Relaxed surfaces of DySnSbO6 (P312)

Miller indices refer to the conventional cell with roughly a = 5.3 Å, c = 4.9 Å. A slab's termination, or an adsorbate's site, needn't be the most stable one. Unless it was free, the lattice is the bulk crystal's, which may come from another functional.

A (10-11) slab (4 Dy, 24 O, 4 Sb and 4 Sn atoms), relaxed in r2SCAN with the first 15 atoms held:
36
Lattice="5.2893 0 0 2.6447 6.6728 0 0 0 27.797" pbc="T T F"
Sn 2.645 4.244 11.66
O 1.661 2.454 11.961
Dy 2.645 0.384 12.215
O 6.189 4.954 12.505
Sb 5.289 3.196 12.771
O 4.527 1.385 13.094
O 3.628 4.047 13.465
O 1.745 0.216 14.332
O 6.052 2.978 14.598
Sn 5.289 1.1 14.991
O 6.951 5.982 15.292
Dy 2.645 3.912 15.546
O 3.544 1.809 15.836
Sb 2.645 0.052 16.101
O 4.527 4.913 16.424
O 6.883 6.342 7.742
O 3.499 2.55 8.015
Sn 2.741 0.818 8.446
O 4.333 5.641 8.568
Dy 5.144 3.508 8.929
O 0.882 1.419 9.044
Sb 2.647 6.284 9.365
O 1.909 4.466 9.785
O 3.684 0.492 10.247
O 4.39 3.337 11.02
O 3.453 6.101 11.228
O 0.968 0.892 16.822
O 1.645 3.72 17.577
O 6.023 6.545 17.944
Sn 5.237 4.679 18.387
Dy 5.384 0.767 18.804
O 4.273 2.827 18.822
O 3.48 5.29 19.221
Sb 2.486 3.489 19.313
O 1.767 1.798 19.778
O 6.354 4.552 20.079

A (2-1-12) slab (6 Dy, 36 O, 6 Sb and 6 Sn atoms), relaxed in r2SCAN:
54
Lattice="7.1778 0 0 0 9.1613 0 0 0 26.9244" pbc="T T F"
O 6.542 9.119 7.774
O 1.698 1.561 8.675
O 1.613 7.605 8.678
Dy 3.12 0.02 9.049
Sn 6.976 1.478 9.048
Sb 6.949 7.747 9.09
O 4.942 7.523 9.204
O 4.884 1.656 9.271
O 4.436 4.525 9.431
O 6.921 6.116 10.205
O 6.846 3.103 10.271
O 7.012 9.127 10.483
Sb 4.844 3.078 10.637
Sn 4.846 6.073 10.624
Dy 1.276 4.57 10.917
O 2.876 2.968 11.087
O 2.82 6.23 11.136
O 2.791 9.112 11.247
O 5.123 4.532 12.013
O 4.982 1.697 12.117
O 4.919 7.506 12.175
Sn 2.967 1.549 12.541
Sb 2.966 7.607 12.536
Dy 6.468 0.01 12.673
O 0.934 1.656 12.947
O 0.997 7.558 12.889
O 0.803 4.532 13.064
O 3.19 9.112 13.86
O 2.997 2.978 14.035
O 3.06 6.236 13.978
Dy 4.703 4.59 14.251
Sb 1.028 3.026 14.388
Sn 1.027 6.13 14.383
O 6.252 2.925 14.749
O 6.189 6.277 14.808
O 6.048 9.113 14.911
O 1.203 4.532 15.677
O 1.173 1.649 15.788
O 1.118 7.549 15.837
Dy 2.718 9.151 16.007
Sn 6.325 1.493 16.301
Sb 6.327 7.659 16.287
O 4.16 4.547 16.442
O 4.251 1.536 16.72
O 4.326 7.683 16.653
O 6.736 9.106 17.493
O 6.23 2.942 17.72
O 6.288 6.237 17.653
Sb 4.223 3.166 17.835
Dy 0.873 4.601 17.875
Sn 4.195 6.058 17.877
O 2.381 3.025 18.246
O 2.296 6.142 18.249
O 4.629 4.539 19.15

A (11-22) slab (6 Dy, 36 O, 6 Sb and 6 Sn atoms), relaxed in r2SCAN:
54
Lattice="7.1778 0 0 0 9.1613 0 0 0 24.8633" pbc="T T F"
O 5.873 0.089 7.503
O 5.523 2.686 7.736
O 5.126 6.747 7.845
O 1.242 0.058 7.948
O 1.109 6.231 8.035
Sb 7.082 1.58 8.13
O 1.192 2.932 8.124
Sn 6.989 7.623 8.073
Dy 3.583 8.963 8.172
O 3.637 4.632 9.353
Dy 1.348 4.659 9.506
O 3.55 1.458 9.567
Sn 4.937 3.046 9.622
Sb 4.894 6.136 9.703
O 3.398 7.497 9.666
O 6.216 4.67 9.881
O 6.451 1.535 9.976
O 6.303 7.572 10.015
O 1.67 0.035 11.246
O 1.63 2.913 11.245
O 1.473 6.19 11.43
Sb 3.003 1.496 11.513
O 4.416 2.9 11.614
O 4.437 6.171 11.641
Dy 6.562 9.122 11.645
Sn 2.943 7.61 11.665
O 4.279 0.01 11.87
O 6.893 4.591 12.993
O 6.734 1.59 13.222
Sn 1.051 3.029 13.198
Dy 4.609 4.541 13.218
O 6.756 7.481 13.249
Sb 0.991 6.077 13.35
O 2.521 1.609 13.434
O 2.324 4.616 13.617
O 2.364 7.494 13.619
O 4.869 2.992 14.848
O 4.72 6.115 14.887
O 4.956 0.089 14.982
Sb 6.278 1.555 15.16
O 0.596 2.917 15.197
Sn 6.235 7.627 15.242
O 0.444 6.038 15.296
Dy 2.646 0.078 15.357
O 0.357 0.051 15.51
Dy 0.411 4.382 16.692
Sb 4.09 6.161 16.733
O 2.801 7.513 16.739
O 2.885 1.65 16.828
Sn 4.183 3.043 16.79
O 2.752 4.639 16.915
O 6.046 2.167 17.019
O 5.649 7.267 17.127
O 5.299 4.669 17.36

A (0001) slab (6 Dy, 36 O, 6 Sb and 6 Sn atoms), relaxed in r2SCAN:
54
Lattice="5.2893 0 0 0 9.1613 0 0 0 29.8967" pbc="T T F"
O 2.17 0.031 8.863
O 4.247 1.791 8.874
O 1.64 2.79 8.933
O 1.525 6.361 8.927
O 4.256 7.327 8.879
O 4.498 4.611 9.028
Dy 0.043 9.139 9.004
Sb 2.663 1.602 10.009
Sn 0.013 3.129 10.02
Sb 5.263 6.037 10.006
Sn 2.632 7.543 10.055
O 3.615 0.053 10.954
O 0.893 1.376 10.984
O 0.762 7.733 10.985
O 3.556 2.888 11.22
O 0.804 4.654 11.228
O 3.641 6.217 11.238
Dy 2.68 4.574 12.479
Dy 5.254 0.01 12.578
O 1.905 0.047 13.818
O 1.725 2.908 13.831
O 1.665 6.197 13.842
O 4.292 1.623 13.855
O 4.533 4.634 13.871
O 4.399 7.509 13.864
Sb 2.632 1.529 14.947
Sn 5.288 3.056 14.949
Sb 0.013 6.11 14.95
Sn 2.646 7.637 14.948
O 3.401 0.054 16.026
O 3.535 2.928 16.032
O 3.642 6.203 16.042
O 0.98 1.616 16.054
O 0.739 4.627 16.079
O 0.919 7.489 16.065
Dy 2.68 4.591 17.318
Dy 5.253 9.155 17.417
O 1.84 0.073 18.668
O 4.293 1.637 18.659
O 4.378 7.469 18.677
O 1.883 3.152 18.911
O 4.318 4.634 18.943
O 1.752 5.957 18.913
Sn 0.013 2.962 19.841
Sb 2.671 1.456 19.891
Sb 5.271 6.183 19.888
Sn 2.631 7.71 19.876
O 3.436 0.031 20.868
Dy 2.601 4.559 20.892
O 1.119 1.781 20.969
O 3.678 2.747 21.017
O 0.475 4.612 21.034
O 3.687 6.371 21.023
O 1.005 7.371 20.963
